Relaxed crystal structures

YFeF6 (R-3), relaxed in r2SCAN+U:
{"group": "R-3", "cell": {"a": 5.521, "c": 14.303}, "sites": [["Y", "3a", 0, 0, 0], ["Fe", "3b", 0, 0, 0.5], ["F", "18f", 0.0217, 0.4169, 0.2452]]}

NaFeF3 (Cmcm), relaxed in r2SCAN+U:
{"group": "Cmcm", "cell": {"a": 3.123, "b": 10.175, "c": 7.373}, "sites": [["Na", "4c", 0, 0.2499, 0.25], ["Fe", "4a", 0, 0, 0], ["F", "4c", 0, 0.9159, 0.25], ["F", "8f", 0, 0.6316, 0.4412]]}

Fe2(OH)F5 (C2), relaxed in r2SCAN+U:
{"group": "C2", "cell": {"a": 8.688, "b": 4.973, "c": 5.425, "beta": 122.82}, "sites": [["Fe", "4c", 0.7545, 0, 0.7542], ["O", "2a", 0, 0.1466, 0], ["H", "2a", 0, 0.3414, 0], ["F", "2b", 0, 0.3835, 0.5], ["F", "4c", 0.6807, 0.1807, -0.0013], ["F", "4c", 0.8122, 0.8103, 0.5021]]}

FeClF2 (Cc), relaxed in r2SCAN+U:
{"group": "Cc", "cell": {"a": 6.444, "b": 8.654, "c": 5.724, "beta": 125.41}, "sites": [["Fe", "4a", 0, 0.097, 0], ["Cl", "4a", 0.2513, 0.1101, 0.8188], ["F", "4a", 0.8249, 0.952, 0.6801], ["F", "4a", 0.7272, 0.2455, 0.7688]]}

CsFeF3 (I4/mcm), relaxed in r2SCAN+U:
{"group": "I4/mcm", "cell": {"a": 6.025, "c": 8.668}, "sites": [["Cs", "4a", 0, 0, 0.25], ["Fe", "4d", 0, 0.5, 0], ["F", "4b", 0, 0.5, 0.25], ["F", "8h", 0.2362, 0.7362, 0]]}

Fe2ClF5 (Imm2), relaxed in r2SCAN+U:
{"group": "Imm2", "cell": {"a": 5.554, "b": 8.076, "c": 5.111}, "sites": [["Fe", "4d", 0, 0.2635, 0], ["Cl", "2a", 0, 0, 0.196], ["F", "2b", 0, 0.5, 0.9186], ["F", "8e", 0.2405, 0.1943, 0.7483]]}

Fe2BrF5 (Imm2), relaxed in r2SCAN+U:
{"group": "Imm2", "cell": {"a": 5.59, "b": 8.407, "c": 5.128}, "sites": [["Fe", "4d", 0, 0.2684, 0], ["Br", "2a", 0, 0, 0.2068], ["F", "2b", 0, 0.5, 0.942], ["F", "8e", 0.238, 0.1992, 0.7482]]}

Fe2(NH2)F5 (C2), relaxed in r2SCAN+U:
{"group": "C2", "cell": {"a": 9.182, "b": 5.06, "c": 5.545, "beta": 124.67}, "sites": [["Fe", "4c", 0.7576, 0, 0.7573], ["N", "2a", 0, 0.164, 0], ["H", "4c", -0.0032, 0.2862, 0.143], ["F", "2b", 0, 0.3925, 0.5], ["F", "4c", 0.6933, 0.1979, 0.9893], ["F", "4c", 0.812, 0.7861, 0.5281]]}

FeClF2 (P4/mmm), relaxed in r2SCAN+U:
{"group": "P4/mmm", "cell": {"a": 3.848, "c": 4.755}, "sites": [["Fe", "1a", 0, 0, 0], ["Cl", "1b", 0, 0, 0.5], ["F", "2f", 0, 0.5, 0]]}

FeClF2 (Cc), relaxed in r2SCAN+U:
{"group": "Cc", "cell": {"a": 9.091, "b": 5.711, "c": 5.805, "beta": 124.89}, "sites": [["Fe", "4a", 0, 0.7203, 0], ["Cl", "4a", 0.9255, 0.9009, 0.2872], ["F", "4a", 0.038, 0.5488, 0.7457], ["F", "4a", 0.2436, 0.8361, 0.2319]]}

NaFe2OF5 (Imm2), relaxed in PBE+U:
{"group": "Imm2", "cell": {"a": 5.645, "b": 7.526, "c": 5.595}, "sites": [["Na", "2a", 0, 0, 0], ["Fe", "4d", 0, 0.2335, 0.4941], ["O", "2a", 0, 0, 0.5778], ["F", "2b", 0, 0.5, 0.4257], ["F", "8e", 0.2388, 0.2062, 0.2259]]}

LiFe2OF5 (C2), relaxed in PBE+U:
{"group": "C2", "cell": {"a": 8.857, "b": 5.323, "c": 5.538, "beta": 124.07}, "sites": [["Fe", "4c", 0.7663, 0, 0.7628], ["O", "2a", 0, 0.1176, 0], ["Li", "2a", 0, 0.4809, 0], ["F", "2b", 0, 0.4067, 0.5], ["F", "4c", 0.6847, 0.1697, 1.0071], ["F", "4c", 0.8033, 0.7948, 0.5016]]}

LiFe2OF5 (Cm), relaxed in PBE+U:
{"group": "Cm", "cell": {"a": 7.91, "b": 7.456, "c": 5.255, "beta": 132.84}, "sites": [["Fe", "4b", 0, 0.2345, 0], ["O", "2a", 0.0349, 0, 0.1194], ["Li", "2a", 0.3835, 0, 0.3873], ["F", "2a", 0.5022, 0, 0.853], ["F", "4b", 0.2795, 0.1915, 0.0429], ["F", "4b", 0.7485, 0.1911, 0.4984]]}

NaFe2OF5 (Imm2), relaxed in r2SCAN+U:
{"group": "Imm2", "cell": {"a": 5.574, "b": 7.457, "c": 5.458}, "sites": [["Fe", "4d", 0, 0.2339, 0], ["O", "2a", 0, 0, 0.0759], ["Na", "2b", 0, 0.5, 0.4858], ["F", "2b", 0, 0.5, 0.9048], ["F", "8e", 0.2568, 0.2027, 0.7512]]}
